Relaxed structures: Fm-3m VN(100) on P63/mmc Hf(10-11)

9 cells of VN(100) on 4 of Hf(10-11), with [01-3] along [1-210]; the film is strained by +1.0% and −4.5% in the plane and +1.2% along its normal. The learned potential PET-MAD placed the film on the substrate, for up to three pairs of terminations. DFT then relaxed up to 6 Å on each side of the interface, with the rest of the substrate held and the rest of the film rigid, and the same atoms of each slab alone.

The strained slab of Fm-3m VN(100) alone (54 N and 54 V atoms), relaxed in r2SCAN+rVV10:
108
Lattice="6.3655 0 0 -3.1827 11.4574 0 0 0 24" pbc="T T F"
N 5.442 0.717 6.625
N 1.943 5.813 6.633
N -0.595 7.069 6.636
N -1.567 10.902 6.647
N 2.944 1.983 6.68
N 0.514 3.265 6.723
N 4.447 4.532 6.662
N 3.325 8.354 6.718
N 0.894 9.625 6.693
V 3.552 0.085 6.93
V 0.967 1.314 6.943
V 4.887 2.616 6.95
V 0.06 5.213 6.936
V 3.828 6.407 6.93
V -1.063 8.985 6.948
V 2.512 3.916 6.958
V 1.324 7.698 6.954
V 2.883 10.302 6.953
V 5.487 0.707 8.766
V 3.065 2.052 8.77
V 0.477 3.233 8.778
V 4.29 4.489 8.764
V 1.886 5.786 8.773
V -0.497 7.11 8.76
V 3.41 8.392 8.775
V 0.774 9.566 8.771
V -1.711 10.877 8.763
N 3.493 0.075 8.851
N 1.084 1.348 8.889
N 4.958 2.623 8.922
N 2.384 3.884 8.927
N -0.079 5.162 8.868
N 3.876 6.441 8.86
N 1.449 7.715 8.909
N -1.095 8.997 8.929
N 2.727 10.241 8.905
N 5.481 0.73 10.905
N 3.029 1.999 10.903
N 0.547 3.273 10.915
N 4.414 4.541 10.896
N 1.933 5.816 10.91
N -0.52 7.097 10.899
N 3.386 8.363 10.913
N 0.888 9.637 10.901
N -1.606 10.903 10.906
V 3.556 0.105 11.122
V 1.129 1.386 11.132
V 5.031 2.667 11.145
V 2.52 3.926 11.134
V 0.005 5.196 11.12
V 3.933 6.472 11.128
V 1.495 7.757 11.136
V -0.987 9.027 11.149
V 2.84 10.284 11.122
V 5.253 0.625 13.045
N 0.832 1.26 13.045
V 2.777 1.898 13.045
N 4.722 2.533 13.045
V 0.302 3.171 13.045
N 2.246 3.806 13.045
V 4.192 4.444 13.045
N -0.229 5.079 13.045
V 1.716 5.717 13.045
N 3.661 6.353 13.045
V -0.759 6.99 13.045
N 1.185 7.625 13.045
V 3.131 8.263 13.045
N -1.29 8.899 13.045
V 0.655 9.536 13.045
N 2.6 10.172 13.045
V -1.82 10.809 13.045
N 0.124 11.445 13.045
N 5.263 0.624 15.09
N 2.787 1.897 15.09
N 0.312 3.17 15.09
N 4.202 4.443 15.09
N 1.726 5.716 15.09
N -0.749 6.989 15.09
N 3.141 8.262 15.09
N 0.666 9.535 15.09
N -1.81 10.808 15.09
V 0.842 1.261 15.229
V 4.732 2.534 15.229
V 2.257 3.807 15.229
V -0.218 5.08 15.229
V 3.672 6.353 15.229
V 1.196 7.627 15.229
V -1.279 8.899 15.229
V 2.611 10.172 15.229
V 0.135 11.446 15.229
V 5.239 0.616 17.032
V 2.763 1.889 17.032
V 0.288 3.162 17.032
V 4.178 4.435 17.032
V 1.702 5.708 17.032
V -0.773 6.981 17.032
V 3.117 8.254 17.032
V 0.642 9.527 17.032
V -1.834 10.8 17.032
N 0.824 1.253 17.298
N 4.714 2.526 17.298
N 2.239 3.799 17.298
N -0.237 5.072 17.298
N 3.653 6.345 17.298
N 1.178 7.618 17.298
N -1.298 8.891 17.298
N 2.593 10.164 17.298
N 0.117 11.437 17.298
